Relaxed structures: GaAs0.9375P0.0625/In0.125Ga0.875As on GaAs(001)

Each layer is strained to the substrate's lattice, and an alloy is one quasirandom cell.

A superlattice of the two layers (As47Ga44In4P), relaxed in r2SCAN:
96
Lattice="7.9917 0 0 0 7.9917 0 0 0 34.1428" pbc="T T T"
Ga 0.018 4.013 0.704
Ga 0.019 7.97 0.695
Ga 3.979 7.967 0.708
Ga 3.977 4.015 0.754
As 6.006 3.996 2.113
As 1.994 7.968 2.134
As 5.999 7.989 2.095
As 1.985 4.017 2.153
Ga 1.991 1.993 3.526
Ga 6.002 1.994 3.519
Ga 5.999 5.996 3.518
Ga 1.993 5.997 3.562
As 3.998 1.997 4.923
As 7.99 1.995 4.949
As 4.006 5.994 4.936
As 7.981 5.996 4.946
Ga 3.999 0.003 6.337
Ga 3.999 3.993 6.337
Ga 7.988 4.004 6.355
Ga 7.988 7.984 6.356
As 2.005 7.984 7.748
As 2.006 4.005 7.753
As 5.985 4.004 7.757
As 5.987 7.985 7.753
Ga 1.997 1.995 9.14
Ga 5.993 1.995 9.14
Ga 2.042 5.998 9.179
Ga 5.949 5.998 9.179
As 3.997 1.989 10.534
As 7.989 1.996 10.548
P 3.996 6.005 10.535
As 7.99 5.997 10.55
Ga 3.998 4.042 11.869
Ga 3.998 7.949 11.913
Ga 7.987 0.001 11.96
Ga 7.987 3.996 11.952
As 2.011 0.003 13.341
As 2.031 3.997 13.302
As 5.958 4.004 13.319
As 5.979 7.986 13.359
Ga 2.032 2.019 14.738
Ga 5.956 2.018 14.746
Ga 2.016 5.978 14.712
Ga 5.969 5.977 14.756
As 0.002 2.093 16.094
As 0.02 5.908 16.08
As 3.99 1.999 16.215
As 3.967 5.994 16.176
Ga 0.026 4.013 17.589
Ga 3.975 4.015 17.613
In 0.026 7.986 17.597
Ga 3.968 7.973 17.616
As 6.003 4.089 18.969
As 1.995 3.996 19.069
As 5.904 7.897 19.056
As 2.083 0.006 19.157
Ga 2.016 2.018 20.535
In 5.985 2.019 20.511
Ga 2.011 5.978 20.526
Ga 5.982 5.973 20.513
As 7.99 5.992 21.934
As 0.088 1.998 22.016
As 3.914 2.007 22.037
As 3.999 5.976 21.952
Ga 0.016 4.011 23.389
Ga 3.985 4.01 23.39
Ga 0.014 7.974 23.389
Ga 3.983 7.971 23.39
As 2.013 4.009 24.799
As 5.982 3.996 24.779
As 1.999 7.978 24.818
As 5.994 7.99 24.798
Ga 2.014 2.011 26.208
Ga 5.978 2.01 26.208
Ga 2.012 5.981 26.207
Ga 5.976 5.98 26.207
As 0.001 2.084 27.582
As 0.01 5.91 27.562
As 3.98 5.995 27.641
As 3.995 1.994 27.663
Ga 0.021 4.011 29.065
Ga 3.981 4.009 29.069
In 0.021 7.981 29.089
Ga 3.975 7.974 29.08
As 5.997 4.083 30.44
As 2.002 3.995 30.527
As 5.896 7.899 30.541
As 2.094 0.005 30.627
Ga 2.023 2.023 32
In 5.976 2.023 31.995
Ga 2.017 5.972 31.988
Ga 5.975 5.965 31.985
As 0 5.987 33.388
As 3.995 5.965 33.43
As 0.094 2 33.477
As 3.906 2.019 33.524
